Relaxed surfaces of PaPd6Bi (P4/mmm)

Miller indices refer to the conventional cell with roughly a = 4.1 Å, c = 8.2 Å. A slab's termination, or an adsorbate's site, needn't be the most stable one. Unless it was free, the lattice is the bulk crystal's, which may come from another functional.

A (001) slab (1 Bi, 1 Pa and 6 Pd atoms), relaxed in RPBE with the first 4 atoms held:
8
Lattice="4.2001 0 0 0 4.2001 0 0 0 21.6275" pbc="T T F"
Pd 2.1 0 6.545
Pd 0 2.1 6.545
Pa 0 0 8.454
Pd 2.1 2.1 8.454
Pd 2.1 0 10.449
Pd 0 2.1 10.449
Pd 2.1 2.1 12.419
Bi 0 0 12.789

A (001) slab with CO added as an adsorbate (2 Bi, 1 C, 1 O, 2 Pa and 12 Pd atoms), relaxed in RPBE with the first 8 atoms held:
18
Lattice="4.2001 4.2001 0 -4.2001 4.2001 0 0 0 21.6275" pbc="T T F"
Pd 0 2.1 6.545
Pd -2.1 4.2 6.545
Pd 2.1 4.2 6.545
Pd 0 6.3 6.545
Pa 0 0 8.454
Pd -2.1 2.1 8.454
Pd 2.1 2.1 8.454
Pa 0 4.2 8.454
Pd 0.037 2.1 10.453
Pd -2.1 4.236 10.453
Pd 2.1 4.163 10.453
Pd -0.036 6.299 10.454
Pd -2.097 2.101 12.333
Pd -2.099 6.298 12.606
Bi -0.001 0 12.721
Bi 0.003 4.201 12.721
C -2.095 6.298 14.519
O -2.093 6.299 15.675

A (001) slab with CO added as an adsorbate (2 Bi, 1 C, 1 O, 2 Pa and 12 Pd atoms), relaxed in RPBE with the first 8 atoms held:
18
Lattice="4.2001 4.2001 0 -4.2001 4.2001 0 0 0 21.6275" pbc="T T F"
Bi 0 0 6.363
Bi 0 4.2 6.363
Pd -2.1 2.1 6.748
Pd 2.1 2.1 6.748
Pd 0 2.1 8.719
Pd -2.1 4.2 8.719
Pd 2.1 4.2 8.719
Pd 0 6.3 8.719
Pa 0.028 0.028 10.683
Pd 2.137 2.136 10.671
Pa -0.009 4.19 10.7
Pd 2.059 6.26 10.728
Pd 0.048 2.166 12.587
Pd -2.035 4.248 12.587
Pd 2.275 4.245 12.734
Pd 0.044 6.474 12.734
C -0.803 7.59 14.325
O 3.311 3.311 15.485
